Relaxed crystal structures

Ni4Cu4Al (I4/mmm), relaxed in r2SCAN:
{"group": "I4/mmm", "cell": {"a": 7.574, "c": 3.484}, "sites": [["Al", "2a", 0, 0, 0], ["Ni", "8h", 0.3334, 0.3334, 0], ["Cu", "8i", 0.3334, 0, 0]]}

Ni7Cu4Al (Pmmm), relaxed in r2SCAN:
{"group": "Pmmm", "cell": {"a": 3.52, "b": 4.983, "c": 7.473}, "sites": [["Al", "1a", 0, 0, 0], ["Ni", "1e", 0, 0.5, 0], ["Ni", "4v", 0.5, 0.2491, 0.1655], ["Ni", "2q", 0, 0, 0.3333], ["Cu", "2r", 0, 0.5, 0.3313], ["Cu", "2p", 0.5, 0.2484, 0.5]]}

Ni7Cu4Si (Pmmm), relaxed in r2SCAN:
{"group": "Pmmm", "cell": {"a": 3.495, "b": 4.955, "c": 7.434}, "sites": [["Si", "1a", 0, 0, 0], ["Ni", "1e", 0, 0.5, 0], ["Ni", "4v", 0.5, 0.245, 0.1618], ["Ni", "2q", 0, 0, 0.3289], ["Cu", "2r", 0, 0.5, 0.3315], ["Cu", "2p", 0.5, 0.2475, 0.5]]}

Ni7Cu6AlGe2 (Pmmm), relaxed in r2SCAN:
{"group": "Pmmm", "cell": {"a": 3.593, "b": 4.993, "c": 10.084}, "sites": [["Al", "1a", 0, 0, 0], ["Ni", "1e", 0, 0.5, 0], ["Ni", "4v", 0.5, 0.2484, 0.124], ["Ni", "2q", 0, 0, 0.2494], ["Ge", "2r", 0, 0.5, 0.2359], ["Cu", "4v", 0.5, 0.2468, 0.375], ["Cu", "1c", 0, 0, 0.5], ["Cu", "1g", 0, 0.5, 0.5]]}

Ni2Cu (Pmmn), relaxed in r2SCAN:
{"group": "Pmmn", "origin": 2, "cell": {"a": 3.503, "b": 2.476, "c": 7.47}, "sites": [["Cu", "2a", 0.25, 0.25, 0.0848], ["Ni", "2a", 0.25, 0.25, 0.7431], ["Ni", "2a", 0.25, 0.25, 0.4187]]}

WNi5Cu3 (Pmmn), relaxed in r2SCAN:
{"group": "Pmmn", "origin": 2, "cell": {"a": 3.516, "b": 7.59, "c": 7.606}, "sites": [["Cu", "2a", 0.25, 0.25, 0.0774], ["Cu", "4e", 0.25, 0.5847, 0.0839], ["Ni", "2a", 0.25, 0.25, 0.745], ["Ni", "4e", 0.25, 0.5838, 0.7503], ["W", "2a", 0.25, 0.25, 0.4185], ["Ni", "4e", 0.25, 0.5828, 0.4156]]}

WNi5Cu3 (Pmm2), relaxed in r2SCAN:
{"group": "Pmm2", "cell": {"a": 3.515, "b": 7.598, "c": 7.606}, "sites": [["Ni", "1a", 0, 0, 0.088], ["Cu", "2g", 0, 0.3315, 0.0877], ["Cu", "1d", 0.5, 0.5, 0.2525], ["Ni", "2h", 0.5, 0.1634, 0.252], ["W", "1a", 0, 0, 0.4168], ["Ni", "2g", 0, 0.3332, 0.4234], ["W", "1d", 0.5, 0.5, 0.5898], ["Ni", "2h", 0.5, 0.1668, 0.5887], ["Ni", "1a", 0, 0, 0.7502], ["Ni", "2g", 0, 0.3326, 0.7566], ["Cu", "1d", 0.5, 0.5, 0.9267], ["Cu", "2h", 0.5, 0.163, 0.9214]]}

WNi10Cu6Al (Pmm2), relaxed in r2SCAN:
{"group": "Pmm2", "cell": {"a": 3.508, "b": 7.545, "c": 7.587}, "sites": [["Ni", "1a", 0, 0, 0.089], ["Cu", "2g", 0, 0.3299, 0.0873], ["Cu", "1d", 0.5, 0.5, 0.2492], ["Ni", "2h", 0.5, 0.1618, 0.2519], ["Al", "1a", 0, 0, 0.422], ["Ni", "2g", 0, 0.332, 0.4186], ["W", "1d", 0.5, 0.5, 0.5856], ["Ni", "2h", 0.5, 0.1675, 0.5901], ["Ni", "1a", 0, 0, 0.7517], ["Ni", "2g", 0, 0.3313, 0.7516], ["Cu", "1d", 0.5, 0.5, 0.9236], ["Cu", "2h", 0.5, 0.1632, 0.9207]]}

WNi5Cu3 (Pmmn), relaxed in r2SCAN:
{"group": "Pmmn", "origin": 2, "cell": {"a": 3.517, "b": 7.586, "c": 15.217}, "sites": [["Cu", "2a", 0.25, 0.25, 0.0434], ["Cu", "4e", 0.25, 0.5817, 0.0416], ["Cu", "2a", 0.25, 0.25, 0.8785], ["Cu", "4e", 0.25, 0.5862, 0.8731], ["Ni", "2a", 0.25, 0.25, 0.2114], ["Ni", "4e", 0.25, 0.5837, 0.2086], ["W", "2a", 0.25, 0.25, 0.7086], ["Ni", "4e", 0.25, 0.5819, 0.7073], ["W", "2a", 0.25, 0.25, 0.375], ["Ni", "4e", 0.25, 0.5843, 0.3769], ["Ni", "2a", 0.25, 0.25, 0.5424], ["Ni", "4e", 0.25, 0.5874, 0.5404]]}

WNi5Cu3 (Amm2), relaxed in r2SCAN:
{"group": "Amm2", "cell": {"a": 3.564, "b": 3.558, "c": 32.03}, "sites": [["Ni", "2a", 0, 0, 0], ["Ni", "2b", 0.5, 0, 0.5], ["W", "2b", 0.5, 0, 0.0546], ["Ni", "2a", 0, 0, 0.5539], ["Ni", "2a", 0, 0, 0.1119], ["Ni", "2b", 0.5, 0, 0.6119], ["Ni", "2b", 0.5, 0, 0.1702], ["W", "2a", 0, 0, 0.669], ["Ni", "2a", 0, 0, 0.2242], ["Ni", "2b", 0.5, 0, 0.7241], ["Ni", "2b", 0.5, 0, 0.277], ["Ni", "2a", 0, 0, 0.7787], ["Cu", "2a", 0, 0, 0.3323], ["Cu", "2b", 0.5, 0, 0.832], ["Cu", "2b", 0.5, 0, 0.3881], ["Cu", "2a", 0, 0, 0.8881], ["Cu", "2a", 0, 0, 0.4447], ["Cu", "2b", 0.5, 0, 0.9434]]}
